Relaxed structures from a DFT study of SiH2 adsorbed on Si-terminated MnP-type RhSi(011) (axes b < a < c)

They can include metastable forms and reference structures, such as a clean host or a free molecule. Learned potentials proposed many of the starting structures, and made any amorphous part.

A slab (H2Rh48Si49), relaxed in rev-vdW-DF2 with the first 48 atoms held:
99
Lattice="13.2151 0 0 -5.5688 11.9845 0 0 0 22.5" pbc="T T F"
Si 12.645 1.027 6
Si 5.431 1.414 6
Si 7.949 4.023 6
Si 0.735 4.41 6
Si 3.253 7.019 6
Si 9.255 7.406 6
Si -1.443 10.016 6
Si 4.559 10.403 6
Rh 10.353 0.718 6.726
Rh 1.421 2.201 6.726
Rh 5.657 3.714 6.726
Rh 9.94 5.197 6.726
Rh 0.961 6.71 6.726
Rh 5.244 8.194 6.726
Rh -3.735 9.707 6.726
Rh 0.548 11.19 6.726
Rh 3.475 0.243 6.992
Rh 7.711 1.756 6.992
Rh -1.221 3.239 6.992
Rh 3.015 4.752 6.992
Rh 7.298 6.235 6.992
Rh -1.681 7.748 6.992
Rh 2.602 9.231 6.992
Rh 6.838 10.744 6.992
Si 3.701 2.543 7.718
Si 9.702 2.93 7.718
Si -0.995 5.539 7.718
Si 5.006 5.926 7.718
Si 7.524 8.535 7.718
Si 0.31 8.922 7.718
Si 2.828 11.531 7.718
Si -4.386 11.918 7.718
Si 0.161 2.173 8.795
Si 6.162 2.559 8.795
Si 8.68 5.169 8.795
Si 1.466 5.556 8.795
Si 3.984 8.165 8.795
Si -3.23 8.552 8.795
Si -0.712 11.161 8.795
Si 5.289 11.548 8.795
Rh 6.848 0.35 9.521
Rh 11.084 1.863 9.521
Rh 2.152 3.346 9.521
Rh 6.388 4.859 9.521
Rh -2.544 6.343 9.521
Rh 1.692 7.856 9.521
Rh 5.975 9.339 9.521
Rh -3.004 10.852 9.521
Rh -0.472 4.387 9.734
Rh 3.747 5.924 9.725
Rh 8.043 7.387 9.741
Rh -0.947 8.918 9.741
Rh 3.346 10.379 9.728
Rh 7.573 11.909 9.737
Rh 4.232 1.423 9.777
Rh 8.441 2.904 9.767
Si 4.428 3.735 10.441
Si 9.144 0.692 10.466
Si 1.932 1.072 10.51
Si 10.46 4.08 10.48
Si -0.266 6.7 10.479
Si 5.754 7.08 10.493
Si 8.251 9.7 10.484
Si 1.064 10.062 10.476
Si 5.593 0.429 11.628
Si 7.014 3.815 11.627
Si 11.708 0.804 11.662
Si 0.928 3.447 11.667
Si 9.439 6.464 11.665
Si 2.322 6.773 11.663
Si 4.744 9.461 11.665
Si -2.393 9.794 11.666
Rh 3.038 4.549 12.235
Rh 3.311 0.157 12.328
Rh -1.373 3.169 12.281
Rh 7.138 6.154 12.291
Rh -1.677 7.574 12.265
Rh 2.45 9.145 12.263
Rh 6.83 10.581 12.27
Rh 7.636 1.594 12.382
Rh 0.716 1.169 12.53
Rh 9.235 4.16 12.488
Rh 0.329 5.626 12.494
Rh 4.543 7.155 12.511
Rh 8.83 8.634 12.502
Rh -0.155 10.143 12.496
Rh 4.115 11.649 12.506
Rh 5.02 2.592 12.579
Si 9.951 1.959 13.038
Si 5.24 4.943 13.049
Si -1.982 5.346 13.037
Si 0.553 7.927 13.04
Si 6.533 8.341 13.045
Si 2.709 2.336 13.089
Si -4.156 10.93 13.066
Si 1.837 11.29 13.059
Si 6.441 2.023 14.385
H 5.996 0.877 15.253
H 7.008 3.064 15.306

A slab (H2Rh48Si49), relaxed in rev-vdW-DF2 with the first 48 atoms held:
99
Lattice="13.2151 0 0 -5.5688 11.9845 0 0 0 22.5" pbc="T T F"
Si 12.645 1.027 6
Si 5.431 1.414 6
Si 7.949 4.023 6
Si 0.735 4.41 6
Si 3.253 7.019 6
Si 9.255 7.406 6
Si -1.443 10.016 6
Si 4.559 10.403 6
Rh 10.353 0.718 6.726
Rh 1.421 2.201 6.726
Rh 5.657 3.714 6.726
Rh 9.94 5.197 6.726
Rh 0.961 6.71 6.726
Rh 5.244 8.194 6.726
Rh -3.735 9.707 6.726
Rh 0.548 11.19 6.726
Rh 3.475 0.243 6.992
Rh 7.711 1.756 6.992
Rh -1.221 3.239 6.992
Rh 3.015 4.752 6.992
Rh 7.298 6.235 6.992
Rh -1.681 7.748 6.992
Rh 2.602 9.231 6.992
Rh 6.838 10.744 6.992
Si 3.701 2.543 7.718
Si 9.702 2.93 7.718
Si -0.995 5.539 7.718
Si 5.006 5.926 7.718
Si 7.524 8.535 7.718
Si 0.31 8.922 7.718
Si 2.828 11.531 7.718
Si -4.386 11.918 7.718
Si 0.161 2.173 8.795
Si 6.162 2.559 8.795
Si 8.68 5.169 8.795
Si 1.466 5.556 8.795
Si 3.984 8.165 8.795
Si -3.23 8.552 8.795
Si -0.712 11.161 8.795
Si 5.289 11.548 8.795
Rh 6.848 0.35 9.521
Rh 11.084 1.863 9.521
Rh 2.152 3.346 9.521
Rh 6.388 4.859 9.521
Rh -2.544 6.343 9.521
Rh 1.692 7.856 9.521
Rh 5.975 9.339 9.521
Rh -3.004 10.852 9.521
Rh 4.221 1.386 9.724
Rh 8.44 2.92 9.736
Rh -0.475 4.391 9.727
Rh 3.746 5.918 9.718
Rh 8.044 7.387 9.732
Rh -0.944 8.904 9.738
Rh 3.349 10.385 9.74
Rh 7.573 11.915 9.739
Si 9.117 0.711 10.484
Si 1.952 1.077 10.495
Si 4.448 3.689 10.454
Si 10.443 4.088 10.472
Si -0.247 6.669 10.546
Si 5.756 7.072 10.472
Si 8.258 9.695 10.486
Si 1.052 10.073 10.488
Si 0.925 3.418 11.608
Si 2.296 6.832 11.627
Si 5.589 0.48 11.673
Si 11.686 0.786 11.655
Si 6.982 3.786 11.672
Si 9.438 6.464 11.662
Si 4.74 9.467 11.668
Si -2.378 9.79 11.672
Rh -1.387 3.172 12.231
Rh 2.955 4.632 12.161
Rh 3.294 0.176 12.3
Rh 7.693 1.592 12.265
Rh 7.129 6.153 12.261
Rh -1.651 7.558 12.28
Rh 2.44 9.162 12.285
Rh 6.838 10.566 12.264
Rh 0.689 1.165 12.453
Rh 4.935 2.645 12.495
Rh 9.229 4.166 12.493
Rh 4.532 7.16 12.477
Rh 8.843 8.631 12.508
Rh -0.157 10.158 12.51
Rh 4.131 11.641 12.509
Rh 0.37 5.611 12.723
Si 9.932 1.963 13.047
Si 5.212 4.936 13.032
Si -1.99 5.342 13.039
Si 6.533 8.331 13.032
Si 1.826 11.348 13.039
Si 0.547 7.964 13.106
Si -4.154 10.944 13.062
Si 2.64 2.334 13.325
Si 2.039 4.361 14.351
H 0.499 4.705 14.472
H 2.745 5.007 15.503

A slab (H2Rh48Si49), relaxed in rev-vdW-DF2 with the first 48 atoms held:
99
Lattice="13.2151 0 0 -5.5688 11.9845 0 0 0 22.5" pbc="T T F"
Si 12.645 1.027 6
Si 5.431 1.414 6
Si 7.949 4.023 6
Si 0.735 4.41 6
Si 3.253 7.019 6
Si 9.255 7.406 6
Si -1.443 10.016 6
Si 4.559 10.403 6
Rh 10.353 0.718 6.726
Rh 1.421 2.201 6.726
Rh 5.657 3.714 6.726
Rh 9.94 5.197 6.726
Rh 0.961 6.71 6.726
Rh 5.244 8.194 6.726
Rh -3.735 9.707 6.726
Rh 0.548 11.19 6.726
Rh 3.475 0.243 6.992
Rh 7.711 1.756 6.992
Rh -1.221 3.239 6.992
Rh 3.015 4.752 6.992
Rh 7.298 6.235 6.992
Rh -1.681 7.748 6.992
Rh 2.602 9.231 6.992
Rh 6.838 10.744 6.992
Si 3.701 2.543 7.718
Si 9.702 2.93 7.718
Si -0.995 5.539 7.718
Si 5.006 5.926 7.718
Si 7.524 8.535 7.718
Si 0.31 8.922 7.718
Si 2.828 11.531 7.718
Si -4.386 11.918 7.718
Si 0.161 2.173 8.795
Si 6.162 2.559 8.795
Si 8.68 5.169 8.795
Si 1.466 5.556 8.795
Si 3.984 8.165 8.795
Si -3.23 8.552 8.795
Si -0.712 11.161 8.795
Si 5.289 11.548 8.795
Rh 6.848 0.35 9.521
Rh 11.084 1.863 9.521
Rh 2.152 3.346 9.521
Rh 6.388 4.859 9.521
Rh -2.544 6.343 9.521
Rh 1.692 7.856 9.521
Rh 5.975 9.339 9.521
Rh -3.004 10.852 9.521
Rh 4.221 1.395 9.727
Rh 8.443 2.921 9.719
Rh -0.476 4.391 9.732
Rh 3.752 5.908 9.739
Rh 8.044 7.389 9.74
Rh -0.946 8.919 9.739
Rh 3.348 10.374 9.724
Rh 7.567 11.909 9.736
Si 9.144 0.693 10.454
Si 1.923 1.091 10.473
Si 4.449 3.673 10.545
Si 10.453 4.076 10.472
Si -0.261 6.699 10.487
Si 5.747 7.077 10.488
Si 8.244 9.7 10.485
Si 1.079 10.065 10.496
Si 5.621 0.421 11.607
Si 6.991 3.835 11.627
Si 11.678 0.79 11.672
Si 0.918 3.468 11.662
Si 9.436 6.47 11.668
Si 2.318 6.793 11.672
Si 4.717 9.468 11.674
Si -2.402 9.774 11.655
Rh 3.309 0.175 12.231
Rh 7.651 1.634 12.162
Rh -1.391 3.157 12.261
Rh 3.045 4.561 12.28
Rh 7.136 6.166 12.284
Rh -1.681 7.57 12.265
Rh 2.422 9.164 12.301
Rh 6.82 10.581 12.266
Rh 0.71 1.17 12.494
Rh 9.227 4.163 12.476
Rh 0.325 5.635 12.509
Rh 4.539 7.161 12.51
Rh 8.827 8.645 12.51
Rh -0.184 10.153 12.453
Rh 4.063 11.633 12.494
Rh 5.067 2.613 12.72
Si 9.908 1.94 13.033
Si 2.706 2.346 13.038
Si -1.987 5.335 13.032
Si 6.522 8.351 13.04
Si -4.156 10.951 13.047
Si 5.243 4.966 13.105
Si 0.542 7.948 13.062
Si 1.768 11.322 13.324
Si 6.736 1.362 14.352
H 5.197 1.706 14.472
H 7.442 2.011 15.503

A slab (H2Rh48Si49), relaxed in rev-vdW-DF2 with the first 48 atoms held:
99
Lattice="13.2151 0 0 -5.5688 11.9845 0 0 0 22.5" pbc="T T F"
Si 12.645 1.027 6
Si 5.431 1.414 6
Si 7.949 4.023 6
Si 0.735 4.41 6
Si 3.253 7.019 6
Si 9.255 7.406 6
Si -1.443 10.016 6
Si 4.559 10.403 6
Rh 10.353 0.718 6.726
Rh 1.421 2.201 6.726
Rh 5.657 3.714 6.726
Rh 9.94 5.197 6.726
Rh 0.961 6.71 6.726
Rh 5.244 8.194 6.726
Rh -3.735 9.707 6.726
Rh 0.548 11.19 6.726
Rh 3.475 0.243 6.992
Rh 7.711 1.756 6.992
Rh -1.221 3.239 6.992
Rh 3.015 4.752 6.992
Rh 7.298 6.235 6.992
Rh -1.681 7.748 6.992
Rh 2.602 9.231 6.992
Rh 6.838 10.744 6.992
Si 3.701 2.543 7.718
Si 9.702 2.93 7.718
Si -0.995 5.539 7.718
Si 5.006 5.926 7.718
Si 7.524 8.535 7.718
Si 0.31 8.922 7.718
Si 2.828 11.531 7.718
Si -4.386 11.918 7.718
Si 0.161 2.173 8.795
Si 6.162 2.559 8.795
Si 8.68 5.169 8.795
Si 1.466 5.556 8.795
Si 3.984 8.165 8.795
Si -3.23 8.552 8.795
Si -0.712 11.161 8.795
Si 5.289 11.548 8.795
Rh 6.848 0.35 9.521
Rh 11.084 1.863 9.521
Rh 2.152 3.346 9.521
Rh 6.388 4.859 9.521
Rh -2.544 6.343 9.521
Rh 1.692 7.856 9.521
Rh 5.975 9.339 9.521
Rh -3.004 10.852 9.521
Rh 8.442 2.917 9.741
Rh -0.473 4.396 9.737
Rh 3.741 5.915 9.734
Rh 8.05 7.394 9.741
Rh 3.357 10.389 9.725
Rh 7.566 11.902 9.728
Rh 4.209 1.389 9.766
Rh -0.93 8.932 9.777
Si 1.085 10.084 10.441
Si 9.128 0.711 10.493
Si 1.907 1.093 10.466
Si 4.425 3.715 10.48
Si 10.452 4.08 10.484
Si -0.279 6.698 10.511
Si 5.751 7.076 10.479
Si 8.24 9.699 10.476
Si 5.636 0.478 11.627
Si -2.404 9.747 11.628
Si 11.713 0.798 11.665
Si 0.928 3.466 11.662
Si 7.016 3.793 11.665
Si 9.454 6.451 11.666
Si 2.298 6.787 11.667
Si 4.727 9.453 11.662
Rh 2.409 9.166 12.235
Rh 7.705 1.576 12.291
Rh -1.365 3.162 12.27
Rh 3.016 4.584 12.281
Rh 7.139 6.165 12.265
Rh -1.689 7.563 12.328
Rh 6.824 10.569 12.263
Rh 3.361 0.106 12.381
Rh 0.747 1.15 12.506
Rh 5.013 2.637 12.487
Rh 9.241 4.155 12.501
Rh 0.322 5.636 12.53
Rh 4.527 7.163 12.494
Rh 8.827 8.627 12.495
Rh 4.138 11.629 12.511
Rh -0.201 10.138 12.579
Si 9.944 1.949 13.045
Si 2.715 2.359 13.038
Si 5.247 4.95 13.037
Si 6.519 8.336 13.04
Si 1.838 11.329 13.049
Si -1.988 5.331 13.067
Si 0.54 7.935 13.089
Si -4.187 10.917 13.059
Si -1.324 11.18 14.385
H -2.181 10.29 15.245
H 4.941 0.146 15.315

A slab (H2Rh48Si49), relaxed in rev-vdW-DF2 with the first 48 atoms held:
99
Lattice="13.2151 0 0 -5.5688 11.9845 0 0 0 22.5" pbc="T T F"
Si 12.645 1.027 6
Si 5.431 1.414 6
Si 7.949 4.023 6
Si 0.735 4.41 6
Si 3.253 7.019 6
Si 9.255 7.406 6
Si -1.443 10.016 6
Si 4.559 10.403 6
Rh 10.353 0.718 6.726
Rh 1.421 2.201 6.726
Rh 5.657 3.714 6.726
Rh 9.94 5.197 6.726
Rh 0.961 6.71 6.726
Rh 5.244 8.194 6.726
Rh -3.735 9.707 6.726
Rh 0.548 11.19 6.726
Rh 3.475 0.243 6.992
Rh 7.711 1.756 6.992
Rh -1.221 3.239 6.992
Rh 3.015 4.752 6.992
Rh 7.298 6.235 6.992
Rh -1.681 7.748 6.992
Rh 2.602 9.231 6.992
Rh 6.838 10.744 6.992
Si 3.701 2.543 7.718
Si 9.702 2.93 7.718
Si -0.995 5.539 7.718
Si 5.006 5.926 7.718
Si 7.524 8.535 7.718
Si 0.31 8.922 7.718
Si 2.828 11.531 7.718
Si -4.386 11.918 7.718
Si 0.161 2.173 8.795
Si 6.162 2.559 8.795
Si 8.68 5.169 8.795
Si 1.466 5.556 8.795
Si 3.984 8.165 8.795
Si -3.23 8.552 8.795
Si -0.712 11.161 8.795
Si 5.289 11.548 8.795
Rh 6.848 0.35 9.521
Rh 11.084 1.863 9.521
Rh 2.152 3.346 9.521
Rh 6.388 4.859 9.521
Rh -2.544 6.343 9.521
Rh 1.692 7.856 9.521
Rh 5.975 9.339 9.521
Rh -3.004 10.852 9.521
Rh 4.221 1.393 9.723
Rh 8.446 2.923 9.736
Rh -0.476 4.388 9.739
Rh 3.747 5.916 9.739
Rh 8.043 7.388 9.733
Rh -0.949 8.907 9.73
Rh 3.355 10.39 9.74
Rh 7.573 11.908 9.773
Si 9.114 0.711 10.475
Si 1.935 1.093 10.482
Si 4.429 3.701 10.484
Si 10.45 4.085 10.497
Si -0.266 6.699 10.482
Si 5.753 7.079 10.481
Si 8.257 9.686 10.481
Si 1.058 10.07 10.483
Si 11.711 0.833 11.61
Si -2.361 9.777 11.631
Si 5.62 0.47 11.653
Si 0.918 3.442 11.676
Si 7.014 3.795 11.669
Si 9.442 6.475 11.661
Si 2.315 6.792 11.664
Si 4.755 9.46 11.658
Rh 3.313 0.186 12.241
Rh 7.71 1.581 12.265
Rh -1.369 3.175 12.298
Rh 3.005 4.568 12.268
Rh 7.143 6.173 12.269
Rh -1.681 7.584 12.271
Rh 2.449 9.165 12.273
Rh 6.771 10.608 12.422
Rh 5.009 2.64 12.507
Rh 9.24 4.178 12.518
Rh 0.322 5.641 12.498
Rh 4.543 7.163 12.5
Rh 8.82 8.665 12.523
Rh -0.154 10.164 12.503
Rh 4.149 11.638 12.505
Rh 0.677 1.114 12.653
Si 9.924 1.97 13.026
Si 5.238 4.948 13.036
Si -1.98 5.354 13.049
Si 0.553 7.948 13.043
Si 1.843 11.34 13.044
Si 2.695 2.343 13.079
Si 6.522 8.33 13.091
Si -4.053 10.915 13.056
Si 12.419 0.073 14.32
H 11.287 0.899 14.876
H 7.442 11.414 15.549
